Relaxed structures: NiCuSn2

Films of NiCuSn2 were cut with (10-10) or (11-20) faces. Each has the bulk's composition, and bare surfaces. The in-plane lattice was held at the bulk's, and all atoms relaxed.

NiCuSn2 (P-3m1), relaxed in r2SCAN:
{"group": "P-3m1", "cell": {"a": 4.019, "c": 5.063}, "sites": [["Cu", "1b", 0, 0, 0.5], ["Ni", "1a", 0, 0, 0], ["Sn", "2d", "1/3", "2/3", 0.2331]]}

NiCuSn2 (P-3m1), relaxed in r2SCAN+rVV10:
{"group": "P-3m1", "cell": {"a": 4.003, "c": 5.04}, "sites": [["Cu", "1b", 0, 0, 0.5], ["Ni", "1a", 0, 0, 0], ["Sn", "2d", "1/3", "2/3", 0.2338]]}

The (10-10) surface of NiCuSn2 (P-3m1), 13.9 Å film, relaxed in r2SCAN:
16
Lattice="4.0196 0 0 0 5.0629 0 0 0 25.7008" pbc="T T F"
Sn 0 1.223 6.61
Ni 2.01 0.081 7.691
Cu 2.01 2.585 7.665
Sn 0 3.888 8.715
Sn 2.01 1.178 9.982
Cu 0 2.557 11.096
Ni 0 5.034 11.091
Sn 2.01 3.884 12.313
Sn 0 1.179 13.388
Ni 2.01 0.029 14.609
Cu 2.01 2.506 14.604
Sn 0 3.885 15.719
Sn 2.01 1.175 16.986
Cu 0 2.478 18.035
Ni 0 4.982 18.01
Sn 2.01 3.84 19.091

The (10-10) surface of NiCuSn2 (P-3m1), 13.9 Å film, relaxed in PBEsol:
16
Lattice="3.9994 0 0 0 5.0314 0 0 0 25.7008" pbc="T T F"
Sn 0 1.191 6.643
Ni 2 0.051 7.704
Cu 2 2.558 7.666
Sn 0 3.84 8.752
Sn 2 1.174 9.984
Cu 0 2.532 11.105
Ni 0 5.002 11.105
Sn 2 3.849 12.311
Sn 0 1.183 13.39
Ni 2 0.03 14.596
Cu 2 2.5 14.596
Sn 0 3.857 15.717
Sn 2 1.191 16.949
Cu 0 2.473 18.035
Ni 0 4.98 17.997
Sn 2 3.84 19.058

The (10-10) surface of NiCuSn2 (P-3m1), 13.9 Å film, relaxed in r2SCAN+rVV10:
16
Lattice="4.0024 0 0 0 5.0401 0 0 0 25.7008" pbc="T T F"
Sn 0 1.211 6.622
Ni 2.001 0.071 7.703
Cu 2.001 2.57 7.678
Sn 0 3.864 8.737
Sn 2.001 1.174 9.988
Cu 0 2.542 11.103
Ni 0 5.012 11.099
Sn 2.001 3.863 12.313
Sn 0 1.177 13.388
Ni 2.001 0.028 14.602
Cu 2.001 2.498 14.598
Sn 0 3.866 15.713
Sn 2.001 1.176 16.964
Cu 0 2.47 18.023
Ni 0 4.969 17.997
Sn 2.001 3.829 19.079

The (11-20) surface of NiCuSn2 (P-3m1), 8.0 Å film, relaxed in r2SCAN:
16
Lattice="5.0629 0 0 0 6.9621 0 0 0 18.9996" pbc="T T F"
Sn 3.864 1.179 6.489
Cu 2.531 3.481 6.541
Sn 1.199 5.783 6.489
Ni 0 3.481 6.573
Ni 0 0 8.495
Cu 2.531 0 8.51
Sn 1.174 2.309 8.483
Sn 3.889 4.653 8.483
Sn 3.889 1.172 10.517
Ni 0 3.481 10.505
Cu 2.531 3.481 10.49
Sn 1.174 5.79 10.517
Ni 0 0 12.426
Cu 2.531 0 12.459
Sn 1.199 2.302 12.511
Sn 3.864 4.66 12.511

The (11-20) surface of NiCuSn2 (P-3m1), 8.0 Å film, relaxed in PBEsol:
16
Lattice="5.0314 0 0 0 6.9271 0 0 0 18.9996" pbc="T T F"
Sn 3.836 1.175 6.508
Cu 2.516 3.464 6.528
Sn 1.196 5.752 6.508
Ni 0 3.464 6.572
Ni 0 0 8.504
Cu 2.516 0 8.516
Sn 1.179 2.302 8.482
Sn 3.852 4.625 8.482
Sn 3.852 1.161 10.517
Ni 0 3.464 10.496
Cu 2.516 3.464 10.484
Sn 1.179 5.766 10.517
Ni 0 0 12.427
Cu 2.516 0 12.472
Sn 1.196 2.288 12.492
Sn 3.836 4.639 12.492

The (11-20) surface of NiCuSn2 (P-3m1), 8.0 Å film, relaxed in r2SCAN+rVV10:
16
Lattice="5.0401 0 0 0 6.9324 0 0 0 18.9996" pbc="T T F"
Sn 3.844 1.166 6.491
Cu 2.52 3.466 6.542
Sn 1.196 5.766 6.491
Ni 0 3.466 6.575
Ni 0 0 8.499
Cu 2.52 0 8.514
Sn 1.171 2.302 8.486
Sn 3.869 4.631 8.486
Sn 3.869 1.165 10.514
Ni 0 3.466 10.501
Cu 2.52 3.466 10.485
Sn 1.171 5.768 10.514
Ni 0 0 12.424
Cu 2.52 0 12.457
Sn 1.196 2.3 12.509
Sn 3.844 4.632 12.509
